Relaxed crystal structures

AgF2 (I-4m2), relaxed in r2SCAN:
{"group": "I-4m2", "cell": {"a": 5.915, "c": 5.73}, "sites": [["Ag", "2a", 0, 0, 0], ["Ag", "2c", 0, 0.5, 0.25], ["F", "8g", 0.2302, 0.2302, 0]]}

AgF3 (C2221), relaxed in r2SCAN:
{"group": "C222_1", "cell": {"a": 5.357, "b": 8.366, "c": 5.002}, "sites": [["Ag", "4b", 0, 0.162, 0.25], ["F", "4a", 0.1455, 0, 0], ["F", "8c", 0.1336, 0.323, 0.0189]]}

TlAgF6 (C2), relaxed in r2SCAN:
{"group": "C2", "cell": {"a": 5.529, "b": 8.358, "c": 5.186, "beta": 96.92}, "sites": [["Ag", "2a", 0, 0.16, 0], ["Tl", "2b", 0, 0.8083, 0.5], ["F", "4c", 0.1371, -0.0019, 0.2478], ["F", "4c", 0.1398, 0.3255, 0.2356], ["F", "4c", 0.1624, 0.6618, 0.253]]}

TlAgF6 (P-1), relaxed in r2SCAN:
{"group": "P-1", "cell": {"a": 6.447, "b": 5.762, "c": 5.857, "alpha": 49.86, "beta": 50.36, "gamma": 53.09}, "sites": [["Ag", "1a", 0, 0, 0], ["Tl", "1h", 0.5, 0.5, 0.5], ["F", "2i", 0.0898, 0.3829, 0.773], ["F", "2i", 0.7753, 0.0474, 0.4033], ["F", "2i", 0.4346, 0.7368, 0.0987]]}
